Relaxed structures from a DFT study of one Ga atom on free-standing monolayer 1H-WSe2 with a vacancy of one W and all its six Se neighbours

They can include metastable forms and reference structures, such as a clean host or a free molecule. Learned potentials proposed many of the starting structures, and made any amorphous part.

A slab (GaSe48W26, net moment 1 μB), relaxed in r2SCAN+rVV10:
75
Lattice="14.8463 8.5715 0 -14.8463 8.5715 0 0 0 17" pbc="T T F"
Se 4.915 4.714 6.849
Se -8.271 4.775 6.84
Se 8.265 4.774 6.839
Se -6.63 7.62 6.848
Se -3.289 7.594 6.848
Se -0.003 7.598 6.839
Se 3.284 7.595 6.848
Se 6.625 7.622 6.847
Se -8.309 10.474 6.85
Se -4.935 10.501 6.848
Se -1.625 10.529 6.849
Se 1.621 10.529 6.85
Se 4.932 10.503 6.848
Se -3.032 1.75 6.858
Se 3.06 1.771 6.855
Se -1.601 4.614 6.855
Se 1.596 4.616 6.854
Se -4.917 4.707 6.852
Se -10.059 7.653 6.857
Se 10.049 7.651 6.855
Se 8.311 10.475 6.852
Se -3.199 13.453 6.854
Se 3.189 13.457 6.857
Se -0.004 13.607 6.855
W -1.372 2.712 8.5
W 1.39 2.711 8.5
W -4.835 2.791 8.5
W 4.844 2.799 8.5
W -9.949 5.744 8.5
W -6.599 5.698 8.5
W -3.266 5.656 8.5
W -0.003 5.663 8.5
W 3.264 5.657 8.5
W 6.596 5.7 8.5
W 9.941 5.742 8.5
W -11.816 8.43 8.5
W 11.811 8.403 8.5
Ga -14.825 8.559 8.5
W -8.319 8.572 8.5
W -4.951 8.572 8.5
W -1.639 8.58 8.5
W 1.634 8.581 8.5
W 4.947 8.573 8.5
W 8.315 8.571 8.5
W -6.614 11.437 8.5
W 6.612 11.437 8.5
W -3.267 11.488 8.5
W -0.002 11.548 8.5
W 3.262 11.49 8.5
W -1.652 14.584 8.5
W 1.637 14.59 8.5
Se -3.032 1.75 10.142
Se 3.06 1.771 10.145
Se -1.601 4.614 10.145
Se 1.596 4.616 10.146
Se -4.917 4.707 10.148
Se -10.059 7.653 10.143
Se 10.049 7.65 10.145
Se 1.621 10.529 10.15
Se 8.311 10.475 10.148
Se -3.199 13.453 10.146
Se 3.189 13.457 10.143
Se -0.004 13.606 10.145
Se 4.915 4.714 10.151
Se -8.271 4.775 10.16
Se 8.265 4.774 10.161
Se -6.63 7.62 10.152
Se -3.289 7.594 10.152
Se -0.003 7.598 10.161
Se 3.284 7.595 10.152
Se 6.625 7.622 10.152
Se -8.309 10.474 10.15
Se -4.935 10.501 10.152
Se -1.625 10.529 10.151
Se 4.932 10.503 10.152

A slab (GaSe48W26, net moment 1 μB), relaxed in r2SCAN+rVV10:
75
Lattice="14.8463 8.5715 0 -14.8463 8.5715 0 0 0 17" pbc="T T F"
Se -3.013 1.739 6.842
Se -4.898 4.701 6.846
Se -8.26 4.769 6.841
Se 8.258 4.767 6.842
Se -3.286 7.6 6.847
Se 0 7.607 6.842
Se 3.28 7.599 6.848
Se 6.621 7.617 6.846
Se -4.941 10.503 6.849
Se 8.326 10.463 6.846
Se 3.019 1.742 6.851
Se -1.596 4.61 6.856
Se 1.59 4.619 6.852
Se 4.903 4.705 6.851
Se -10.055 7.645 6.851
Se -6.627 7.611 6.852
Se 10.056 7.648 6.856
Se -8.327 10.469 6.851
Se -1.623 10.543 6.852
Se 1.616 10.548 6.852
Se 4.941 10.505 6.851
Se -3.206 13.455 6.852
Se 3.199 13.457 6.851
Se 0.001 13.657 6.853
Ga -0.003 0.008 8.5
W -1.36 2.697 8.5
W 1.362 2.718 8.5
W -4.828 2.787 8.5
W 4.818 2.785 8.5
W -9.941 5.74 8.5
W -6.584 5.681 8.5
W -3.26 5.661 8.5
W -0.005 5.667 8.5
W 3.259 5.657 8.5
W 6.59 5.695 8.5
W 9.936 5.742 8.5
W -11.82 8.385 8.5
W 11.83 8.399 8.5
W -8.322 8.567 8.5
W -4.951 8.572 8.5
W -1.638 8.587 8.5
W 1.634 8.595 8.5
W 4.947 8.573 8.5
W 8.313 8.564 8.5
W -6.628 11.43 8.5
W 6.635 11.432 8.5
W -3.269 11.492 8.5
W 3.266 11.495 8.5
W -0.003 11.58 8.5
W -1.676 14.604 8.5
W 1.677 14.614 8.5
Se 3.019 1.742 10.149
Se -1.596 4.61 10.144
Se 1.59 4.619 10.148
Se 4.903 4.705 10.149
Se -10.056 7.645 10.149
Se -6.627 7.611 10.148
Se 10.056 7.649 10.144
Se -8.328 10.469 10.149
Se -1.623 10.543 10.148
Se 1.616 10.548 10.148
Se 4.941 10.505 10.148
Se -3.206 13.455 10.148
Se 3.199 13.457 10.149
Se 0.001 13.657 10.148
Se -3.013 1.739 10.158
Se -4.898 4.7 10.154
Se -8.26 4.769 10.158
Se 8.258 4.767 10.158
Se -3.286 7.599 10.154
Se 0 7.607 10.158
Se 3.281 7.599 10.151
Se 6.621 7.617 10.153
Se -4.941 10.502 10.151
Se 8.326 10.463 10.154
